Relaxed crystal structures

Co4As11Te (Cm), relaxed in r2SCAN:
{"group": "Im", "cell": {"a": 8.307, "b": 8.34, "c": 8.264, "beta": 90.33}, "sites": [["Co", "4b", 0.254, 0.2564, 0.246], ["Co", "4b", 0.7512, 0.2515, 0.2498], ["Te", "2a", 0.1488, 0, 0.3385], ["As", "2a", 0.8327, 0, 0.3426], ["As", "2a", 0.1508, 0, 0.6751], ["As", "2a", 0.8503, 0, 0.6581], ["As", "4b", 0.0008, 0.3451, 0.1489], ["As", "4b", 0.0025, 0.3406, 0.8479], ["As", "4b", 0.3479, 0.1508, -0.0016], ["As", "4b", 0.6619, 0.1484, -0.0005]]}

CoTe2 (P-3m1), relaxed in r2SCAN:
{"group": "P-3m1", "cell": {"a": 3.763, "c": 5.668}, "sites": [["Co", "1a", 0, 0, 0], ["Te", "2d", "1/3", "2/3", 0.2328]]}

NiCo3Te8 (P-3m1), relaxed in r2SCAN:
{"group": "P-3m1", "cell": {"a": 7.572, "c": 5.671}, "sites": [["Ni", "1a", 0, 0, 0], ["Co", "3e", 0.5, 0, 0], ["Te", "6i", 0.1687, 0.8313, 0.2296], ["Te", "2d", "1/3", "2/3", 0.765]]}
